Relaxed surfaces of SiPt2 (I4/mmm)

Miller indices refer to the conventional cell with roughly a = 3.9 Å, c = 5.9 Å. A slab's termination, or an adsorbate's site, needn't be the most stable one. Unless it was free, the lattice is the bulk crystal's, which may come from another functional.

A (001) slab (12 Pt and 6 Si atoms), relaxed in r2SCAN:
18
Lattice="5.5794 0 0 0 5.5794 0 0 0 23.1481" pbc="T T F"
Si 0 0 7.464
Pt 1.425 1.426 8.639
Pt 4.154 1.426 8.639
Pt 1.425 4.154 8.639
Pt 4.154 4.154 8.639
Si 2.79 0 10.06
Si 0 2.79 10.059
Pt 1.395 1.395 11.574
Pt 4.185 1.395 11.574
Pt 1.395 4.185 11.574
Pt 4.185 4.185 11.574
Si 0 0 13.089
Si 2.79 2.79 13.088
Pt 1.425 1.364 14.509
Pt 4.154 1.364 14.509
Pt 1.425 4.216 14.509
Pt 4.154 4.216 14.509
Si 0 2.79 15.684

A (001) slab with H added as an adsorbate (1 H, 12 Pt and 6 Si atoms), relaxed in r2SCAN with the first 11 atoms held:
19
Lattice="5.5794 0 0 0 5.5794 0 0 0 23.1481" pbc="T T F"
Si 0 0 6.214
Pt 1.425 1.426 7.389
Pt 4.154 1.426 7.389
Pt 1.425 4.154 7.389
Pt 4.154 4.154 7.389
Si 2.79 0 8.81
Si 0 2.79 8.809
Pt 1.395 1.395 10.324
Pt 4.185 1.395 10.324
Pt 1.395 4.185 10.324
Pt 4.185 4.185 10.324
Si 0 0 11.866
Si 2.79 2.79 11.874
Pt 1.425 1.359 13.298
Pt 4.154 1.359 13.298
Pt 1.426 4.222 13.298
Pt 4.154 4.222 13.298
Si 0 2.79 14.523
H 0 2.79 16.01

A (001) slab with H added as an adsorbate (1 H, 12 Pt and 6 Si atoms), relaxed in r2SCAN with the first 11 atoms held:
19
Lattice="5.5794 0 0 0 5.5794 0 0 0 23.1481" pbc="T T F"
Si 0 0 6.214
Pt 1.425 1.426 7.389
Pt 4.154 1.426 7.389
Pt 1.425 4.154 7.389
Pt 4.154 4.154 7.389
Si 2.79 0 8.81
Si 0 2.79 8.809
Pt 1.395 1.395 10.324
Pt 4.185 1.395 10.324
Pt 1.395 4.185 10.324
Pt 4.185 4.185 10.324
Si 0.005 0 11.827
Si 2.808 2.79 11.815
Pt 1.425 1.39 13.291
Pt 4.165 1.373 13.25
Pt 1.425 4.189 13.291
Pt 4.165 4.206 13.25
H 1.91 0 14.241
Si 5.541 2.79 14.509

A (001) slab with S added as an adsorbate (12 Pt, 1 S and 6 Si atoms), relaxed in r2SCAN with the first 11 atoms held:
19
Lattice="5.5794 0 0 0 5.5794 0 0 0 23.1481" pbc="T T F"
Si 0 0 6.214
Pt 1.425 1.426 7.389
Pt 4.154 1.426 7.389
Pt 1.425 4.154 7.389
Pt 4.154 4.154 7.389
Si 2.79 0 8.81
Si 0 2.79 8.809
Pt 1.395 1.395 10.324
Pt 4.185 1.395 10.324
Pt 1.395 4.185 10.324
Pt 4.185 4.185 10.324
Si 5.574 0.01 11.831
Si 2.802 2.784 11.826
Pt 1.419 1.366 13.234
Pt 1.438 4.224 13.249
Pt 4.157 4.214 13.239
Pt 4.139 1.353 13.271
Si 5.533 2.737 14.472
S 1.118 3.925 15.7

A (001) slab with S added as an adsorbate (12 Pt, 1 S and 6 Si atoms), relaxed in r2SCAN with the first 11 atoms held:
19
Lattice="5.5794 0 0 0 5.5794 0 0 0 23.1481" pbc="T T F"
Si 0 0 6.214
Pt 1.425 1.426 7.389
Pt 4.154 1.426 7.389
Pt 1.425 4.154 7.389
Pt 4.154 4.154 7.389
Si 2.79 0 8.81
Si 0 2.79 8.809
Pt 1.395 1.395 10.324
Pt 4.185 1.395 10.324
Pt 1.395 4.185 10.324
Pt 4.185 4.185 10.324
Si 0 0 11.794
Si 2.79 2.79 11.791
Pt 1.407 1.383 13.292
Pt 4.173 1.383 13.292
Pt 1.407 4.197 13.292
Pt 4.172 4.197 13.292
S 2.79 0 14.739
Si 0 2.79 14.653

A (001) slab with S added as an adsorbate (12 Pt, 1 S and 6 Si atoms), relaxed in r2SCAN with the first 11 atoms held:
19
Lattice="5.5794 0 0 0 5.5794 0 0 0 23.1481" pbc="T T F"
Si 0 0 6.214
Pt 1.425 1.426 7.389
Pt 4.154 1.426 7.389
Pt 1.425 4.154 7.389
Pt 4.154 4.154 7.389
Si 2.79 0 8.81
Si 0 2.79 8.809
Pt 1.395 1.395 10.324
Pt 4.185 1.395 10.324
Pt 1.395 4.185 10.324
Pt 4.185 4.185 10.324
Si 5.576 0 11.877
Si 2.788 2.79 11.87
Pt 1.423 1.364 13.283
Pt 4.152 1.364 13.283
Pt 1.423 4.216 13.283
Pt 4.152 4.215 13.283
Si 0 2.79 14.584
S 0.007 2.79 16.559

A (001) slab (12 Pt and 6 Si atoms), relaxed in HSE06+D4 with the first 11 atoms held:
18
Lattice="5.5794 0 0 0 5.5794 0 0 0 23.1481" pbc="T T F"
Si 0 0 6.214
Pt 1.425 1.426 7.389
Pt 4.154 1.426 7.389
Pt 1.425 4.154 7.389
Pt 4.154 4.154 7.389
Si 2.79 0 8.81
Si 0 2.79 8.809
Pt 1.395 1.395 10.324
Pt 4.185 1.395 10.324
Pt 1.395 4.185 10.324
Pt 4.185 4.185 10.324
Si 0 0 11.794
Si 2.79 2.79 11.802
Pt 1.423 1.364 13.204
Pt 4.156 1.364 13.204
Pt 1.423 4.215 13.204
Pt 4.156 4.215 13.204
Si 0 2.79 14.342

A (001) slab with H added as an adsorbate (1 H, 12 Pt and 6 Si atoms), relaxed in HSE06+D4 with the first 11 atoms held:
19
Lattice="5.5794 0 0 0 5.5794 0 0 0 23.1481" pbc="T T F"
Si 0 0 6.214
Pt 1.425 1.426 7.389
Pt 4.154 1.426 7.389
Pt 1.425 4.154 7.389
Pt 4.154 4.154 7.389
Si 2.79 0 8.81
Si 0 2.79 8.809
Pt 1.395 1.395 10.324
Pt 4.185 1.395 10.324
Pt 1.395 4.185 10.324
Pt 4.185 4.185 10.324
Si 0 0 11.834
Si 2.79 2.79 11.847
Pt 1.423 1.362 13.248
Pt 4.156 1.362 13.248
Pt 1.423 4.219 13.248
Pt 4.156 4.219 13.248
Si 0 2.79 14.464
H 0 2.79 15.952

A (001) slab with S added as an adsorbate (12 Pt, 1 S and 6 Si atoms), relaxed in HSE06+D4 with the first 11 atoms held:
19
Lattice="5.5794 0 0 0 5.5794 0 0 0 23.1481" pbc="T T F"
Si 0 0 6.214
Pt 1.425 1.426 7.389
Pt 4.154 1.426 7.389
Pt 1.425 4.154 7.389
Pt 4.154 4.154 7.389
Si 2.79 0 8.81
Si 0 2.79 8.809
Pt 1.395 1.395 10.324
Pt 4.185 1.395 10.324
Pt 1.395 4.185 10.324
Pt 4.185 4.185 10.324
Si 0 0 11.757
Si 2.79 2.79 11.755
Pt 1.414 1.376 13.227
Pt 4.165 1.376 13.227
Pt 1.414 4.204 13.227
Pt 4.165 4.204 13.227
Si 0 2.79 14.544
S 2.79 0 14.682

A (001) slab with S added as an adsorbate (12 Pt, 1 S and 6 Si atoms), relaxed in HSE06+D4 with the first 11 atoms held:
19
Lattice="5.5794 0 0 0 5.5794 0 0 0 23.1481" pbc="T T F"
Si 0 0 6.214
Pt 1.425 1.426 7.389
Pt 4.154 1.426 7.389
Pt 1.425 4.154 7.389
Pt 4.154 4.154 7.389
Si 2.79 0 8.81
Si 0 2.79 8.809
Pt 1.395 1.395 10.324
Pt 4.185 1.395 10.324
Pt 1.395 4.185 10.324
Pt 4.185 4.185 10.324
Si 5.572 0.016 11.797
Si 2.804 2.781 11.792
Pt 1.417 1.373 13.193
Pt 4.151 1.368 13.215
Pt 1.436 4.225 13.178
Pt 4.159 4.214 13.193
Si 5.532 2.748 14.424
S 1.151 3.954 15.591
